Relaxed point defects in CsTmW2O8 (C2/c)

Each is one defect in a periodic cell, named by the atoms that it adds and removes. Nearby atoms may have rearranged, and its site needn't be the most stable one. Unless it was free, the lattice is the bulk crystal's, which may come from another functional.

W in place of one O atom (Cs8O63Tm8W17, charge +4, atomic moments summing to 1.9 μB), loosely relaxed in r2SCAN:
96
Lattice="-10.742 0 -0.0714 -0.8704 0 -11.5169 4.9358 -10.4673 -5.7228" pbc="T T T"
O 1.749 -9.711 -16.808
O -0.872 -9.723 -15.968
W -5.723 -10.43 -15.897
Tm -2.424 -8.101 -15.684
O -4.216 -9.554 -15.485
O -0.382 -6.997 -15.164
O -6.849 -9.73 -14.686
O -3.452 -6.386 -14.641
O 1.21 -9.347 -14.079
O -6.181 -5.793 -14.132
O -2.081 -8.911 -13.529
O 1.976 -6.037 -13.32
W -2.896 -5.188 -13.162
W 2.666 -10.446 -13.036
Tm 0.266 -7.57 -13.025
W -7.311 -5.064 -12.983
Cs 0.24 -3.196 -13.048
Cs -4.983 -8.396 -12.904
O -1.399 -6.088 -12.758
O -2.741 -3.529 -12.316
O 2.91 -8.908 -12.119
O -4.017 -5.895 -11.977
O -5.942 -3.99 -11.861
O -9.397 -0.733 -11.792
O -0.406 -9.39 -11.68
O -6.751 -6.271 -11.522
O -8.694 -4.475 -11.34
O -1.289 -1.057 -11.244
O 0.707 -6.868 -10.975
O -3.113 -9.804 -10.934
O -4.365 -1.657 -10.759
O -0.586 -4.375 -10.495
W -5.38 -5.226 -10.379
W 0.393 -10.423 -10.321
O -5.698 -9.773 -10.314
Tm -7.244 -8.032 -10.151
Cs -2.177 -7.254 -10.141
W 0.914 -5.272 -10.141
Tm -2.218 -2.846 -10.127
Cs -7.458 -2.044 -10.031
O -3.881 -4.363 -9.911
W -4.238 -0.029 -9.887
O 1.745 -9.448 -9.768
W -4.171 -10.384 -9.627
O -5.258 -6.892 -9.539
O -10.447 -1.602 -9.411
O -6.503 -4.536 -9.186
O -0.93 -9.854 -9.119
O 2.348 -6.43 -9.006
O -2.92 -1.149 -8.78
O 1.464 -4.182 -8.632
O -0.385 -5.996 -8.348
O -3.643 -9.21 -8.227
O -5.73 -0.77 -8.082
O -1.595 -3.618 -8.02
O -6.795 -8.715 -7.899
O -3.004 -6.091 -7.562
W -7.918 -5.281 -7.621
Tm 0.718 -2.528 -7.422
Cs -4.584 -3.215 -7.307
O -8.378 -0.908 -7.271
Cs 0.821 -8.472 -7.199
Tm -4.8 -7.423 -7.209
W -1.473 -5.236 -7.165
W -2.48 -10.278 -6.992
O -6.346 -5.935 -7.023
W 4.042 -10.338 -6.936
O -7.892 -3.549 -6.868
O -0.833 -0.954 -6.888
W -6.846 -0.031 -6.937
O -1.893 -8.76 -6.27
O 1.795 -5.994 -6.304
O -3.423 -0.732 -6.062
O -0.066 -4.118 -6.015
O -5.367 -9.241 -5.888
O -0.921 -6.4 -5.641
O -2.75 -4.514 -5.448
O -6.214 -1.285 -5.311
O -4.146 -6.826 -5.145
Tm -7.238 -3.44 -4.888
O -5.361 -4.379 -4.77
W 0.355 -5.361 -4.532
Cs -7.104 -7.261 -4.377
W -3.865 -5.256 -4.283
Cs -1.519 -2.051 -4.272
O 1.945 -4.644 -4.094
O -8.456 -1.69 -4.002
O -4.434 -1.519 -3.431
O -0.67 -4.565 -3.333
W -6.487 -1.364 -3.183
O -3.319 -4.071 -2.763
O -6.684 -3.383 -2.474
O -10.437 -0.614 -2.415
O -2.366 -0.747 -1.706
Tm -3.844 -2.392 -1.368
O -5.933 -0.97 -1.249

W in place of one O atom (Cs8O63Tm8W17, charge +6), loosely relaxed in r2SCAN:
96
Lattice="-10.742 0 -0.0714 -0.8704 0 -11.5169 4.9358 -10.4673 -5.7228" pbc="T T T"
O 1.745 -9.712 -16.805
O -0.883 -9.73 -15.956
W -5.719 -10.406 -15.904
Tm -2.421 -8.07 -15.689
O -4.22 -9.536 -15.482
O -0.379 -6.986 -15.166
O 3.884 -9.723 -14.597
O -3.464 -6.372 -14.635
O 1.193 -9.35 -14.062
O -6.215 -5.734 -14.115
O -2.09 -8.9 -13.529
O 1.967 -6.066 -13.312
W -2.899 -5.186 -13.162
W 2.699 -10.423 -13.073
Tm 0.236 -7.576 -13.033
Cs 0.238 -3.184 -13.045
Cs -4.98 -8.387 -12.908
O -1.414 -6.096 -12.757
W -7.309 -5.196 -12.848
Tm -4.67 -2.402 -12.847
W -1.952 -10.465 -12.649
O -2.738 -3.53 -12.304
O 2.906 -8.928 -12.089
O -4.029 -5.886 -11.97
O -5.959 -4.014 -11.855
O -9.361 -0.669 -11.808
O -0.462 -9.411 -11.608
O -6.758 -6.365 -11.528
O -8.687 -4.496 -11.358
O -1.281 -1.045 -11.253
O 0.687 -6.883 -10.985
O -3.143 -9.815 -10.923
O -4.363 -1.66 -10.743
O -0.593 -4.382 -10.517
W 0.458 -10.455 -10.367
W -5.317 -5.223 -10.372
O -5.727 -9.8 -10.348
W 0.89 -5.289 -10.154
Tm -7.238 -8.07 -10.098
Cs -2.173 -7.278 -10.129
Tm -2.19 -2.827 -10.115
Cs -7.458 -2.039 -10.027
O -3.848 -4.367 -9.874
W -4.243 -0.023 -9.885
O 1.718 -9.423 -9.75
W -4.223 -10.377 -9.628
O -5.238 -6.895 -9.55
O -10.454 -1.584 -9.434
O -6.489 -4.554 -9.218
O -1.008 -10.002 -9.099
O 2.351 -6.45 -9.029
O -2.927 -1.145 -8.766
O 1.454 -4.2 -8.665
O -0.377 -5.994 -8.362
O -3.649 -9.229 -8.245
O -1.558 -3.608 -8.02
O -5.755 -0.766 -8.022
O -6.783 -8.714 -7.902
W -7.913 -5.289 -7.67
O -2.99 -6.082 -7.56
Tm 0.696 -2.547 -7.459
Cs -4.57 -3.21 -7.316
O -8.405 -0.893 -7.251
Cs 0.815 -8.46 -7.195
Tm -4.793 -7.398 -7.188
W -1.457 -5.234 -7.169
W -2.441 -10.243 -7.018
O -6.34 -5.913 -7.037
O -7.879 -3.524 -6.97
W 4.04 -10.338 -6.933
O -0.847 -0.963 -6.89
O -1.898 -8.736 -6.276
O 1.817 -5.957 -6.315
O -0.048 -4.11 -6.007
O -3.445 -0.731 -6.04
O -5.372 -9.23 -5.884
O -0.908 -6.384 -5.64
O -2.749 -4.501 -5.448
O -6.219 -1.375 -5.207
O -4.142 -6.812 -5.134
Tm -7.264 -3.498 -5.025
O -5.377 -4.373 -4.769
W 0.365 -5.344 -4.524
Cs -7.108 -7.25 -4.387
W -3.865 -5.233 -4.287
Cs -1.51 -2.071 -4.274
O 1.952 -4.611 -4.064
O -8.388 -1.654 -3.981
O -4.441 -1.505 -3.42
O -0.669 -4.566 -3.323
W -6.46 -1.455 -3.196
O -3.323 -4.059 -2.758
O -6.634 -3.179 -2.542
O -10.438 -0.617 -2.426
O -2.367 -0.737 -1.713
O -5.927 -0.974 -1.291

W in place of one O atom (Cs8O63Tm8W17, charge +8), loosely relaxed in r2SCAN:
96
Lattice="-10.742 0 -0.0714 -0.8704 0 -11.5169 4.9358 -10.4673 -5.7228" pbc="T T T"
O 1.763 -9.732 -16.836
W -5.697 -10.392 -15.981
O -0.863 -9.754 -15.947
Tm -2.384 -8.07 -15.748
O -4.219 -9.506 -15.551
O -0.368 -6.973 -15.19
O -6.85 -9.739 -14.708
O -3.427 -6.37 -14.637
O 1.184 -9.345 -14.081
O -6.194 -5.807 -14.119
O -2.133 -8.845 -13.603
O 1.99 -6.144 -13.321
W 2.734 -10.382 -13.102
Tm 0.241 -7.559 -13.073
W -2.87 -5.178 -13.118
Cs -5.005 -8.34 -12.975
Cs 0.251 -3.141 -13.021
W -7.298 -5.251 -12.864
O -1.394 -6.113 -12.751
W -2.129 -10.407 -12.749
Tm -4.605 -2.437 -12.75
O -2.687 -3.538 -12.245
O 2.882 -8.89 -12.108
O -4.004 -5.884 -11.928
O -5.952 -4.037 -11.851
O -0.605 -9.495 -11.579
O -6.715 -6.369 -11.501
O -8.709 -4.556 -11.383
O -1.27 -1.032 -11.355
O 0.668 -6.926 -11.004
O -3.181 -10.197 -10.918
O -4.325 -1.678 -10.705
O -0.628 -4.414 -10.548
W 0.447 -10.365 -10.362
W -5.304 -5.191 -10.355
O -5.644 -9.402 -10.313
Cs -2.192 -7.318 -10.155
W 0.848 -5.319 -10.191
Tm -7.32 -7.97 -10.128
Tm -2.132 -2.819 -10.091
Cs -7.481 -2.028 -10.085
O -3.847 -4.327 -9.857
W -4.221 -0.028 -9.887
O 1.604 -9.262 -9.722
W -4.317 -10.211 -9.519
O -5.265 -6.811 -9.454
O -10.502 -1.585 -9.524
O -6.515 -4.51 -9.21
O -1.069 -10.259 -9.099
O 2.299 -6.406 -9.029
O 1.426 -4.155 -8.728
O -2.928 -1.136 -8.729
O -0.38 -5.996 -8.398
O -3.606 -9.076 -8.284
O -1.523 -3.596 -8.011
O -6.847 -8.664 -7.883
O -5.842 -0.785 -7.938
W -7.923 -5.156 -7.785
O -2.987 -6.075 -7.555
Tm 0.669 -2.53 -7.491
O -8.548 -0.783 -7.503
Cs -4.521 -3.162 -7.279
W -2.272 -10.346 -7.194
Tm -4.866 -7.276 -7.193
W -1.444 -5.242 -7.181
Cs 0.857 -8.357 -7.144
W 3.975 -10.3 -6.952
O -7.946 -3.441 -7
O -6.322 -5.642 -6.897
O -0.836 -0.917 -6.861
O -1.816 -8.924 -6.303
O 1.934 -5.844 -6.311
O -0.043 -4.118 -6.009
O -3.466 -0.647 -5.995
O -5.4 -9.21 -5.93
O -0.874 -6.407 -5.674
O -2.664 -4.539 -5.436
Tm -7.129 -4.249 -5.213
O -4.272 -6.708 -5.134
O -6.692 -1.992 -5.069
W 0.35 -5.303 -4.509
O -5.152 -4.078 -4.548
Cs -7.122 -7.351 -4.355
Cs -1.53 -2.077 -4.314
W -3.771 -5.221 -4.242
O 1.899 -4.538 -3.987
O -4.414 -1.611 -3.591
O -0.689 -4.552 -3.303
W -6.272 -1.924 -3.345
O -8.023 -1.175 -2.971
O -3.279 -4.053 -2.678
O -10.513 -0.576 -2.576
O -6.652 -3.488 -2.504
O -2.422 -0.697 -1.759
O -5.89 -1.18 -1.329
O -8.416 -0.545 -0.392

W in place of one O atom (Cs8O63Tm8W17, charge -2), loosely relaxed in r2SCAN:
96
Lattice="-10.742 0 -0.0714 -0.8704 0 -11.5169 4.9358 -10.4673 -5.7228" pbc="T T T"
O -0.729 -9.037 -16.06
Tm -2.634 -8.077 -15.819
O -4.239 -9.608 -15.568
O 0.029 -6.707 -15.009
O 3.901 -9.845 -14.76
O -3.381 -6.375 -14.599
O 1.219 -9.285 -14.157
O -6.088 -5.979 -14.055
O -2.088 -8.729 -13.642
O 2.052 -6.14 -13.176
W 2.573 -10.435 -13.142
W -2.775 -5.195 -13.095
Cs -5.031 -8.46 -12.98
Cs 0.36 -3.199 -12.957
Tm 0.369 -7.621 -12.937
W -1.933 -10.366 -12.807
W -7.187 -5.238 -12.848
O -1.282 -6.115 -12.685
O 2.811 -8.863 -12.214
O -2.562 -3.624 -12.219
O -3.89 -5.94 -11.896
O -5.839 -4.123 -11.76
O -9.408 -0.836 -11.832
O -0.497 -9.307 -11.717
O -6.612 -6.394 -11.34
O -1.322 -1.186 -11.338
O -8.563 -4.565 -11.183
O -4.894 -1.457 -11.188
O -3.206 -9.79 -11.122
O 0.893 -6.913 -10.753
O -5.81 -9.549 -10.376
W -5.221 -5.254 -10.255
O -0.423 -4.396 -10.347
W -10.624 -0.11 -10.338
Tm 3.273 -8.145 -10.072
Cs -2.089 -7.346 -10.059
Tm -1.983 -2.851 -10.045
Cs -7.604 -2.177 -9.968
W 1.073 -5.296 -9.908
O -3.764 -4.268 -9.852
W -4.411 -0.015 -9.896
O 1.613 -9.621 -9.833
O -5.014 -6.843 -9.38
O 0.171 -1.733 -9.335
O -0.961 -9.86 -8.998
O -6.344 -4.541 -9.044
O -3.021 -1.184 -8.917
O 2.49 -6.355 -8.826
O -9.117 -4.11 -8.472
O -3.707 -9.287 -8.438
O -5.759 -0.555 -8.399
O -0.299 -5.912 -8.254
O 3.791 -8.808 -7.889
O -1.684 -3.647 -7.914
O -8.34 -0.865 -7.507
Cs 0.942 -8.215 -7.371
O -2.876 -6.236 -7.425
W -7.691 -5.161 -7.389
Tm -4.662 -7.67 -7.258
Cs -4.571 -3.124 -7.238
Tm -9.973 -2.348 -7.234
W 3.854 -10.446 -6.994
O -6.215 -6.103 -6.957
W -1.427 -5.226 -7.032
O -0.904 -0.941 -6.958
O -7.486 -3.556 -6.549
O -1.82 -8.984 -6.437
O -3.5 -0.689 -6.211
O 1.933 -5.872 -6.109
O -5.415 -9.343 -5.979
O -0.052 -4.068 -5.984
W -0.403 -10.448 -5.937
O -6.212 -1.137 -5.649
O -0.788 -6.354 -5.505
O 2.582 -9.851 -5.439
O -2.776 -4.557 -5.411
O -4.024 -6.924 -5.065
O -9.502 -1.59 -5.094
O -5.374 -4.409 -4.623
W -4.838 -0.062 -4.538
Cs -7.048 -7.37 -4.379
W 0.572 -5.214 -4.442
Tm -6.954 -2.825 -4.37
Cs -1.675 -2.033 -4.354
W -3.87 -5.31 -4.204
W -9.275 -0.028 -4.153
O -8.701 -4.227 -4.144
O -4.739 -1.732 -3.706
O -0.584 -4.508 -3.26
O -7.866 -1.238 -3.099
O -3.281 -4.12 -2.711
O 0.145 -0.656 -2.483
O -6.463 -3.619 -2.197
O -2.47 -0.964 -1.835
Tm -4.261 -2.434 -1.625
W -7.34 -0.156 -1.546

W in place of one O atom (Cs8O63Tm8W17, charge +3, atomic moments summing to 0.9 μB), loosely relaxed in r2SCAN:
96
Lattice="-10.742 0 -0.0714 -0.8704 0 -11.5169 4.9358 -10.4673 -5.7228" pbc="T T T"
O 1.749 -9.721 -16.796
O -0.862 -9.716 -15.963
W -5.708 -10.437 -15.915
Tm -2.441 -8.121 -15.752
O -4.21 -9.556 -15.487
O -0.385 -6.996 -15.176
O -6.832 -9.746 -14.691
O -3.442 -6.383 -14.647
O 1.22 -9.345 -14.071
O -6.178 -5.816 -14.13
O -2.066 -8.908 -13.539
O 1.97 -6.067 -13.316
W -2.903 -5.179 -13.16
W 2.672 -10.449 -13.026
Tm 0.239 -7.577 -13.03
W -7.317 -5.086 -12.986
Cs 0.244 -3.187 -13.038
Cs -4.967 -8.413 -12.895
O -1.402 -6.078 -12.758
O -2.742 -3.53 -12.311
O 2.934 -8.914 -12.112
O -4.021 -5.895 -11.978
O -5.95 -4.004 -11.863
O -9.382 -0.692 -11.842
O -0.417 -9.376 -11.677
O -6.75 -6.283 -11.511
O -8.696 -4.488 -11.342
O -1.289 -1.068 -11.243
O 0.692 -6.869 -10.975
O -3.093 -9.821 -10.936
O -4.364 -1.665 -10.747
O -0.585 -4.372 -10.491
W -5.391 -5.22 -10.374
W 0.356 -10.424 -10.308
O -5.686 -9.73 -10.246
Tm -7.231 -8.055 -10.134
Cs -2.189 -7.248 -10.141
W 0.913 -5.278 -10.138
Tm -2.224 -2.843 -10.133
Cs -7.471 -2.02 -10.062
O -3.884 -4.362 -9.909
W -4.24 -0.036 -9.874
O 1.726 -9.454 -9.772
W -4.123 -10.386 -9.603
O -5.269 -6.874 -9.526
O -10.428 -1.61 -9.426
O -6.509 -4.516 -9.183
O -0.937 -9.842 -9.081
O 2.347 -6.426 -9.004
O -2.914 -1.154 -8.771
O 1.467 -4.178 -8.631
O -0.386 -5.993 -8.351
O -3.662 -9.095 -8.252
O -5.717 -0.771 -8.098
O -1.588 -3.608 -8.022
O -6.817 -8.713 -7.879
O -3.009 -6.061 -7.563
W -7.916 -5.275 -7.617
Tm 0.731 -2.522 -7.424
Cs -4.584 -3.211 -7.3
O -8.374 -0.906 -7.291
Cs 0.817 -8.479 -7.188
Tm -4.784 -7.435 -7.204
W -1.471 -5.227 -7.167
W -2.466 -10.303 -7.115
O -6.344 -5.932 -7.025
W 4.036 -10.344 -6.934
O -7.893 -3.548 -6.854
O -0.826 -0.961 -6.881
W -6.838 -0.035 -6.948
O -1.878 -8.776 -6.304
O 1.794 -5.995 -6.305
O -3.423 -0.718 -6.06
O -0.062 -4.11 -6.016
O -5.389 -9.241 -5.877
O -0.918 -6.389 -5.649
O -2.743 -4.505 -5.443
O -6.206 -1.251 -5.343
O -4.132 -6.829 -5.141
Tm -7.222 -3.427 -4.864
O -5.352 -4.385 -4.766
W 0.359 -5.357 -4.532
Cs -7.102 -7.269 -4.381
W -3.855 -5.257 -4.278
Cs -1.52 -2.034 -4.26
O 1.955 -4.655 -4.1
O -8.45 -1.737 -4.011
O -4.471 -1.526 -3.451
O -0.663 -4.554 -3.333
W -6.548 -1.365 -3.138
O -3.328 -4.066 -2.758
O -6.705 -3.43 -2.466
O -10.441 -0.611 -2.406
O -2.377 -0.756 -1.7
Tm -3.909 -2.359 -1.365
O -5.875 -1.052 -1.205

W in place of one O atom (Cs8O63Tm8W17, charge +1, atomic moments summing to 0.9 μB), loosely relaxed in r2SCAN:
96
Lattice="-10.742 0 -0.0714 -0.8704 0 -11.5169 4.9358 -10.4673 -5.7228" pbc="T T T"
O 1.801 -9.813 -16.865
O -0.807 -9.609 -16.082
Tm -2.389 -8.059 -15.743
O -4.063 -9.622 -15.472
O -0.227 -6.903 -15.137
O 3.879 -9.759 -14.702
O -3.433 -6.38 -14.645
O 1.207 -9.338 -14.157
O -6.14 -5.928 -14.068
O -1.967 -8.822 -13.638
O 1.994 -6.152 -13.201
W 2.672 -10.415 -13.1
W -2.868 -5.201 -13.133
Cs -4.975 -8.388 -12.956
Tm 0.289 -7.625 -12.971
Cs 0.301 -3.457 -12.961
W -7.259 -5.208 -12.88
W -1.802 -10.459 -12.81
O -1.359 -6.108 -12.734
O -2.65 -3.601 -12.257
O 2.868 -8.858 -12.184
O -3.965 -5.93 -11.937
O -5.885 -4.087 -11.783
O -0.457 -9.338 -11.724
O -6.664 -6.366 -11.367
O -1.055 -1.161 -11.412
O -8.597 -4.555 -11.18
O -3.179 -9.785 -11.1
O 0.781 -6.861 -10.823
O -4.438 -1.676 -10.778
O -5.796 -9.616 -10.379
W -5.323 -5.235 -10.268
O -0.469 -4.351 -10.329
Cs -7.489 -2.049 -10.168
Tm 3.337 -8.062 -10.058
Cs -2.152 -7.27 -10.121
Tm -2.146 -2.877 -10.108
W -10.478 -0.067 -10.13
W 1.021 -5.293 -9.934
O -3.804 -4.365 -9.852
W -4.272 -0.069 -9.92
O 1.639 -9.538 -9.795
O -5.154 -6.859 -9.408
O -10.373 -1.669 -9.318
O -1.03 -9.786 -9.132
O -6.424 -4.494 -9.077
O 2.407 -6.375 -8.841
O -2.895 -1.165 -8.844
O -9.142 -4.095 -8.496
O -3.808 -9.309 -8.367
O -0.327 -5.958 -8.263
O -5.643 -0.72 -8.299
O -1.685 -3.645 -7.974
O 3.882 -8.735 -7.867
O -2.946 -6.147 -7.497
O -8.256 -0.858 -7.49
W -1.97 -10.182 -7.418
W -7.799 -5.158 -7.403
Cs 0.885 -8.385 -7.199
Tm -4.687 -7.475 -7.233
Cs -4.588 -3.169 -7.229
Tm -9.867 -2.402 -7.22
W -1.453 -5.212 -7.091
W 3.854 -10.304 -6.952
O -6.276 -6.02 -6.973
O -0.833 -0.93 -6.9
O -7.643 -3.555 -6.523
O -2.01 -8.778 -6.329
O 1.855 -5.933 -6.152
O -3.46 -0.652 -6.157
O -0.079 -4.099 -5.995
O -5.264 -9.291 -5.895
O -0.855 -6.381 -5.578
O -6.2 -1.164 -5.584
O -2.801 -4.554 -5.416
O -4.211 -6.818 -5.101
O -9.34 -1.685 -5.07
O -5.416 -4.292 -4.613
W -4.713 -0.062 -4.567
W 0.483 -5.28 -4.496
Cs -7.08 -7.293 -4.362
Cs -1.695 -2.086 -4.358
Tm -7.117 -2.86 -4.342
W -3.936 -5.254 -4.226
W -9.257 -0.069 -4.246
O -8.75 -4.385 -4.14
O -4.589 -1.603 -3.619
O -0.628 -4.55 -3.313
O -8.032 -1.116 -2.894
O -3.331 -4.094 -2.708
O 0.02 -0.871 -2.557
O -6.653 -3.626 -2.229
O -2.497 -0.893 -1.72
Tm -4.04 -2.369 -1.448
W -9.332 -0.329 -1.266
O -5.688 -0.908 -1.135

W in place of one O atom (Cs8O63Tm8W17, charge +5, atomic moments summing to 1 μB), loosely relaxed in r2SCAN:
96
Lattice="-10.742 0 -0.0714 -0.8704 0 -11.5169 4.9358 -10.4673 -5.7228" pbc="T T T"
O 1.753 -9.718 -16.806
O -0.872 -9.728 -15.96
W -5.724 -10.414 -15.9
Tm -2.421 -8.094 -15.677
O -4.221 -9.539 -15.487
O -0.392 -6.997 -15.164
O -6.852 -9.731 -14.674
O -3.46 -6.38 -14.638
O 1.206 -9.346 -14.068
O -6.199 -5.762 -14.124
O -2.091 -8.915 -13.524
O 1.972 -6.048 -13.315
W -2.901 -5.185 -13.162
W 2.672 -10.437 -13.039
Tm 0.252 -7.563 -13.033
Cs 0.223 -3.192 -13.042
Cs -4.983 -8.392 -12.9
W -7.314 -5.108 -12.931
Tm -4.687 -2.398 -12.857
O -1.408 -6.086 -12.758
O -2.741 -3.529 -12.308
O 2.916 -8.914 -12.104
O -4.024 -5.89 -11.975
O -5.944 -3.994 -11.856
O -9.36 -0.669 -11.821
O -0.434 -9.361 -11.652
O -6.759 -6.29 -11.527
O -8.696 -4.472 -11.353
O -1.278 -1.054 -11.253
O 0.701 -6.866 -10.984
O -3.12 -9.822 -10.925
O -4.36 -1.661 -10.747
O -0.591 -4.376 -10.503
W -5.356 -5.216 -10.375
W 0.396 -10.397 -10.346
O -5.696 -9.772 -10.315
Tm -7.237 -8.035 -10.135
Cs -2.179 -7.263 -10.141
W 0.906 -5.273 -10.15
Tm -2.205 -2.839 -10.118
Cs -7.463 -2.036 -10.026
O -3.866 -4.363 -9.895
W -4.235 -0.028 -9.882
O 1.711 -9.403 -9.765
W -4.182 -10.389 -9.621
O -5.254 -6.888 -9.545
O -10.442 -1.59 -9.428
O -6.495 -4.534 -9.196
O -0.974 -9.944 -9.092
O 2.351 -6.431 -9.019
O -2.922 -1.148 -8.766
O 1.46 -4.185 -8.647
O -0.38 -5.997 -8.357
O -3.621 -9.222 -8.233
O -5.735 -0.767 -8.054
O -1.577 -3.614 -8.021
O -6.788 -8.72 -7.907
O -2.997 -6.09 -7.565
W -7.917 -5.278 -7.641
Tm 0.705 -2.537 -7.44
Cs -4.577 -3.209 -7.306
O -8.39 -0.905 -7.265
Cs 0.836 -8.461 -7.194
Tm -4.8 -7.41 -7.206
W -1.466 -5.238 -7.17
W -2.419 -10.264 -7.027
O -6.344 -5.922 -7.028
W 4.046 -10.34 -6.938
O -7.894 -3.535 -6.906
O -0.844 -0.96 -6.885
W -6.865 -0.028 -6.927
O -1.855 -8.768 -6.27
O 1.803 -5.976 -6.311
O -0.061 -4.117 -6.012
O -3.442 -0.717 -6.035
O -5.378 -9.233 -5.888
O -0.921 -6.397 -5.644
O -2.746 -4.506 -5.452
O -6.198 -1.301 -5.276
O -4.14 -6.82 -5.147
Tm -7.257 -3.488 -4.936
O -5.362 -4.378 -4.767
W 0.348 -5.357 -4.53
Cs -7.106 -7.26 -4.381
W -3.858 -5.248 -4.29
Cs -1.527 -2.056 -4.275
O 1.94 -4.649 -4.076
O -8.401 -1.694 -3.996
O -4.486 -1.514 -3.441
O -0.677 -4.563 -3.331
W -6.474 -1.476 -3.181
O -3.324 -4.062 -2.762
O -6.695 -3.332 -2.502
O -10.429 -0.618 -2.424
O -2.365 -0.742 -1.716
O -5.936 -1.052 -1.269

W in place of one O atom (Cs8O63Tm8W17, charge +7, atomic moments summing to 0.9 μB), loosely relaxed in r2SCAN:
96
Lattice="-10.742 0 -0.0714 -0.8704 0 -11.5169 4.9358 -10.4673 -5.7228" pbc="T T T"
O 1.725 -9.714 -16.795
W -5.723 -10.386 -15.951
O -0.893 -9.75 -15.952
Tm -2.399 -8.068 -15.738
O -4.237 -9.506 -15.52
O -0.359 -6.97 -15.182
O 3.872 -9.728 -14.614
O -3.403 -6.386 -14.613
O 1.163 -9.35 -14.071
O -6.182 -5.827 -14.116
O -2.114 -8.846 -13.609
O 1.996 -6.138 -13.325
W 2.698 -10.392 -13.079
Tm 0.257 -7.566 -13.058
W -2.862 -5.181 -13.113
Cs -5.009 -8.349 -12.968
Cs 0.249 -3.106 -13.033
W -7.285 -5.255 -12.872
W -2.085 -10.413 -12.771
Tm -4.6 -2.412 -12.779
O -1.382 -6.107 -12.739
O -2.691 -3.532 -12.253
O 2.839 -8.872 -12.123
O -3.994 -5.894 -11.925
O -5.942 -4.043 -11.861
O -9.312 -0.551 -11.862
O -0.577 -9.515 -11.604
O -6.72 -6.374 -11.504
O -8.705 -4.546 -11.393
O -1.296 -1.012 -11.316
O -3.166 -10.105 -10.995
O 0.667 -6.917 -10.992
O -4.34 -1.681 -10.715
O -0.618 -4.396 -10.547
O -5.841 -9.606 -10.42
W -5.296 -5.203 -10.362
W 0.441 -10.38 -10.336
W 0.858 -5.305 -10.19
Tm -7.303 -7.998 -10.124
Cs -2.187 -7.344 -10.128
Tm -2.136 -2.797 -10.095
Cs -7.481 -2.037 -10.104
O -3.842 -4.337 -9.859
W -4.255 -0.032 -9.875
W -4.366 -10.197 -9.666
O 1.617 -9.284 -9.715
O -5.248 -6.843 -9.484
O -10.516 -1.588 -9.501
O -6.5 -4.525 -9.215
O -1.047 -10.191 -9.101
O 2.314 -6.404 -9.03
O 1.434 -4.157 -8.721
O -2.939 -1.137 -8.73
O -0.369 -5.994 -8.398
O -3.624 -9.16 -8.203
O -1.52 -3.595 -8.014
O -5.807 -0.785 -7.993
O -6.843 -8.62 -7.864
W -7.911 -5.175 -7.77
O -2.974 -6.071 -7.56
Tm 0.677 -2.52 -7.482
O -8.505 -0.801 -7.511
Cs -4.515 -3.174 -7.282
W -2.364 -10.287 -7.171
Tm -4.841 -7.329 -7.199
W -1.433 -5.237 -7.181
Cs 0.845 -8.376 -7.143
W 3.991 -10.28 -6.954
O -7.929 -3.441 -7.013
O -6.317 -5.657 -6.894
O -0.854 -0.92 -6.87
O -1.841 -8.898 -6.266
O 1.922 -5.847 -6.31
O -0.032 -4.115 -6.009
O -3.463 -0.672 -5.986
O -5.417 -9.193 -5.887
O -0.864 -6.405 -5.67
O -2.634 -4.529 -5.442
Tm -7.132 -4.172 -5.205
O -4.163 -6.768 -5.145
O -6.624 -1.939 -5.063
O -5.142 -4.2 -4.621
W 0.358 -5.308 -4.507
Cs -7.115 -7.331 -4.367
W -3.733 -5.249 -4.261
Cs -1.499 -2.05 -4.282
O 1.907 -4.539 -3.987
O -4.42 -1.61 -3.571
O -0.68 -4.554 -3.3
W -6.318 -1.857 -3.292
O -8.026 -1.135 -2.985
O -3.274 -4.071 -2.691
O -6.629 -3.489 -2.554
O -10.523 -0.517 -2.503
O -2.43 -0.676 -1.737
O -5.936 -1.153 -1.367
